Relaxed structures: P21/c XeF3(010) on F-43m NbRuSb(100)

1 cell of XeF3(010) on 2 of NbRuSb(100), with [100] along [001]; the film is strained by +1.3% and −3.1% in the plane and +1.0% along its normal. The learned potential PET-MAD placed the film on the substrate, for up to three pairs of terminations. DFT then relaxed up to 6 Å on each side of the interface, with the rest of the substrate held and the rest of the film rigid, and the same atoms of each slab alone.

The interface (30 F, 16 Nb, 16 Ru, 16 Sb and 10 Xe atoms), relaxed in r2SCAN+rVV10:
88
Lattice="4.3486 4.3486 0 -4.3486 4.3486 0 0 0 56" pbc="T T F"
Ru 2.177 4.357 6.686
Sb -4.099 4.355 7.714
Sb -0.246 4.354 7.712
Nb 2.177 2.331 8.001
Nb 2.175 6.369 8.002
Ru 0.002 2.178 9.424
Ru 0.001 6.526 9.425
Nb -4.333 4.349 10.925
Nb -0.014 4.35 10.926
Sb 2.177 2.184 10.976
Sb 2.178 6.516 10.976
Ru -2.174 4.349 12.476
Ru 2.174 4.349 12.476
Sb 0 0 14.014
Nb -2.174 2.174 14.014
Nb 2.174 2.174 14.014
Sb 0 4.349 14.014
Ru 0 2.174 15.552
Ru 0 6.523 15.552
Nb 0 0 17.089
Sb -2.174 2.174 17.089
Sb 2.174 2.174 17.089
Nb 0 4.349 17.089
Ru -2.174 4.349 18.626
Ru 2.174 4.349 18.626
Sb 0 0 20.164
Nb -2.174 2.174 20.164
Nb 2.174 2.174 20.164
Sb 0 4.349 20.164
Ru 0 2.174 21.701
Ru 0 6.523 21.701
Nb 0 0 23.239
Sb -2.174 2.174 23.239
Sb 2.174 2.174 23.239
Nb 0 4.349 23.239
Ru -2.174 4.349 24.776
Ru 2.174 4.349 24.776
Sb -0.003 0.007 26.333
Nb 2.163 2.176 26.302
Sb 0.003 4.383 26.329
Nb 2.174 6.52 26.279
Ru -0.059 2.201 27.81
Ru 0.004 6.545 27.905
Sb -2.16 2.465 29.217
Sb 2.092 2.381 29.311
Nb 4.291 4.354 29.523
Nb -0.177 4.492 29.547
F 2.885 5.434 30.633
Ru -2.295 4.544 30.755
F 0.638 4.729 31.208
F -0.04 7.99 31.363
F -2.794 5.863 32.076
Xe -1.5 3.1 33.296
F -0.384 6.297 33.462
Xe 2.705 3.372 34.036
F 1.42 4.774 34.697
F -0.592 1.359 36.055
F -0.407 4.285 36.737
F -0.395 7.036 36.842
Xe 0.872 1.347 37.429
Xe 0.822 5.627 37.457
F 2.124 4.281 38.067
F -2.364 2.696 38.177
F -1.995 5.687 38.805
F 0.161 3.526 39.712
F -0.161 0.526 40.343
F -0.022 6.44 40.47
Xe -1.329 3.48 41.082
Xe 3.034 3.451 41.074
F 1.723 4.785 41.693
F 1.873 2.031 41.811
F -2.829 3.443 42.447
F -0.633 1.257 43.355
F -0.326 4.21 43.988
F -0.47 6.967 44.103
Xe 0.812 1.303 44.774
Xe 0.815 5.622 44.778
F 2.112 4.293 45.468
F -2.397 2.681 45.558
F -2.084 5.689 46.189
F 0.152 3.511 47.215
F -0.287 0.53 47.644
F -0.048 6.468 47.714
Xe 3.009 3.424 48.467
Xe -1.388 3.494 48.533
F 1.794 4.777 49.237
F 1.918 2.025 49.342
F -2.922 3.483 49.85

The strained slab of P21/c XeF3(010) alone (30 F and 10 Xe atoms), relaxed in r2SCAN+rVV10:
40
Lattice="4.3486 4.3486 0 -4.3486 4.3486 0 0 0 30.72" pbc="T T F"
F -0.054 3.451 6.663
F -0.465 0.533 7.207
F -0.412 6.481 7.293
Xe -1.58 3.447 7.956
Xe 2.739 3.505 8.005
F 1.451 4.818 8.714
F 1.619 2.084 8.764
F -3.115 3.44 9.269
F -0.876 1.256 10.333
F -0.573 4.257 10.928
F -0.718 6.986 11.03
Xe 0.599 1.31 11.703
Xe 0.57 5.656 11.692
F 1.843 4.306 12.342
F -2.644 2.722 12.452
F -2.276 5.713 13.08
F -0.12 3.552 13.988
F -0.441 0.552 14.618
F -0.303 6.466 14.745
Xe 2.753 3.476 15.349
Xe -1.61 3.506 15.358
F 1.442 4.811 15.968
F 1.593 2.057 16.087
F -3.11 3.469 16.722
F -0.914 1.283 17.631
F -0.606 4.236 18.263
F -0.751 6.993 18.378
Xe 0.531 1.329 19.049
Xe 0.535 5.648 19.053
F 1.832 4.319 19.744
F -2.677 2.707 19.833
F -2.364 5.714 20.464
F -0.128 3.537 21.49
F 3.781 4.904 21.919
F -0.329 6.494 21.989
Xe 2.728 3.449 22.742
Xe -1.668 3.519 22.809
F 1.514 4.803 23.512
F 1.637 2.051 23.617
F -3.203 3.508 24.125
